Relaxed structures: Fm-3m CaSe(100) on P-3m1 Ba5Ta4O15(0001)

5 cells of CaSe(100) on 3 of Ba5Ta4O15(0001), with [001] along [11-20]; the film is strained by +1.4% and −2.4% in the plane and +0.4% along its normal. The learned potential PET-MAD placed the film on the substrate, for up to three pairs of terminations. DFT then relaxed up to 6 Å on each side of the interface, with the rest of the substrate held and the rest of the film rigid, and the same atoms of each slab alone.

The strained slab of Fm-3m CaSe(100) alone (35 Ca and 35 Se atoms), relaxed in r2SCAN+rVV10:
70
Lattice="5.779 0 0 -2.8895 15.0143 0 0 0 32" pbc="T T F"
Se 4.647 1.607 7.074
Se 1.76 4.61 7.072
Se -1.132 7.614 7.069
Se 1.757 10.615 7.071
Se -1.133 13.619 7.069
Ca 1.757 1.606 7.187
Ca 4.649 4.609 7.188
Ca 1.758 7.613 7.185
Ca -1.135 10.616 7.187
Ca 1.757 13.616 7.189
Ca 4.646 1.606 10.042
Ca 1.756 4.607 10.04
Ca -1.132 7.612 10.043
Ca 1.757 10.612 10.042
Ca -1.133 13.617 10.043
Se 1.756 1.606 10.085
Se 4.645 4.609 10.083
Se 1.757 7.611 10.084
Se -1.133 10.615 10.084
Se 1.756 13.616 10.085
Ca 1.756 1.605 13.026
Se 4.646 1.605 13.026
Se 1.756 4.607 13.026
Ca 4.646 4.607 13.026
Se -1.133 7.61 13.026
Ca 1.756 7.61 13.026
Ca -1.133 10.613 13.026
Se 1.756 10.613 13.026
Se -1.133 13.616 13.026
Ca 1.756 13.616 13.026
Se 1.756 1.605 15.998
Ca 4.646 1.605 15.998
Ca 1.756 4.607 15.998
Se 4.646 4.607 15.998
Ca -1.133 7.61 15.998
Se 1.756 7.61 15.998
Se -1.133 10.613 15.998
Ca 1.756 10.613 15.998
Ca -1.133 13.616 15.998
Se 1.756 13.616 15.998
Ca 1.756 1.605 18.97
Se 4.646 1.605 18.97
Se 1.756 4.607 18.97
Ca 4.646 4.607 18.97
Se -1.133 7.61 18.97
Ca 1.756 7.61 18.97
Ca -1.133 10.613 18.97
Se 1.756 10.613 18.97
Se -1.133 13.616 18.97
Ca 1.756 13.616 18.97
Se 1.759 1.606 21.914
Se 4.648 4.609 21.914
Se 1.759 7.612 21.914
Se -1.131 10.614 21.914
Se 1.759 13.617 21.914
Ca 4.65 1.609 21.952
Ca 1.761 4.612 21.952
Ca -1.129 7.615 21.952
Ca 1.761 10.618 21.952
Ca -1.129 13.621 21.952
Ca 1.759 1.608 24.813
Ca 4.648 4.611 24.813
Ca 1.759 7.613 24.813
Ca -1.13 10.616 24.813
Ca 1.759 13.619 24.813
Se 4.649 1.608 24.931
Se 1.759 4.611 24.931
Se -1.13 7.613 24.931
Se 1.759 10.616 24.931
Se -1.13 13.619 24.931
